Relaxed structures: Fm-3m RbF(100) on I4/mmm Sr2TiO4(001)

1 cell of RbF(100) on 1 of Sr2TiO4(001), with [01-1] along [010]; the film is strained by −1.8% and −1.8% in the plane and +1.0% along its normal. The learned potential PET-MAD placed the film on the substrate, for up to three pairs of terminations. DFT then relaxed up to 6 Å on each side of the interface, with the rest of the substrate held and the rest of the film rigid, and the same atoms of each slab alone.

The interface (7 F, 12 O, 7 Rb, 6 Sr and 3 Ti atoms), relaxed in r2SCAN+rVV10:
35
Lattice="3.8813 0 0 0 3.8813 0 0 0 50.4" pbc="T T F"
O 3.874 3.88 7.13
Sr 1.946 1.946 7.297
Ti 0.002 0.004 9.07
O 1.937 0.001 9.084
O 3.878 1.942 9.082
Sr 1.942 1.944 10.929
O 3.876 0.001 11.084
O 1.941 1.941 13.396
Sr 0 0 13.555
O 1.941 0 15.386
O 0 1.941 15.386
Ti 1.941 1.941 15.386
Sr 0 0 17.217
O 1.941 1.941 17.376
O 0.004 3.88 19.683
Sr 1.942 1.941 19.84
Ti 0.003 0.001 21.678
O 0.004 1.939 21.678
O 1.944 3.88 21.678
Sr 1.945 1.94 23.495
O 0.004 3.88 23.64
F 1.949 1.937 26.083
Rb 0.009 3.877 26.313
Rb 1.96 1.94 29.093
F 0.02 3.881 29.16
F 1.963 1.937 31.937
Rb 0.022 3.878 31.937
Rb 1.963 1.937 34.758
F 0.022 3.878 34.758
F 1.963 1.937 37.58
Rb 0.022 3.878 37.58
F 0.026 0.004 40.43
Rb 1.971 1.945 40.397
F 1.962 1.938 43.17
Rb 0.022 3.88 43.231

The strained slab of Fm-3m RbF(100) alone (7 F and 7 Rb atoms), relaxed in r2SCAN+rVV10:
14
Lattice="3.8813 0 0 0 3.8813 0 0 0 30.24" pbc="T T F"
Rb 0.022 0.003 6.646
F 1.963 1.943 6.708
F 0.024 0.005 9.453
Rb 1.967 1.944 9.489
F 1.969 1.936 12.3
Rb 0.028 3.877 12.3
Rb 1.969 1.936 15.122
F 0.028 3.877 15.122
F 1.969 1.936 17.944
Rb 0.028 3.877 17.944
F 0.033 0.003 20.794
Rb 1.977 1.944 20.76
F 1.968 1.937 23.534
Rb 0.028 3.878 23.595
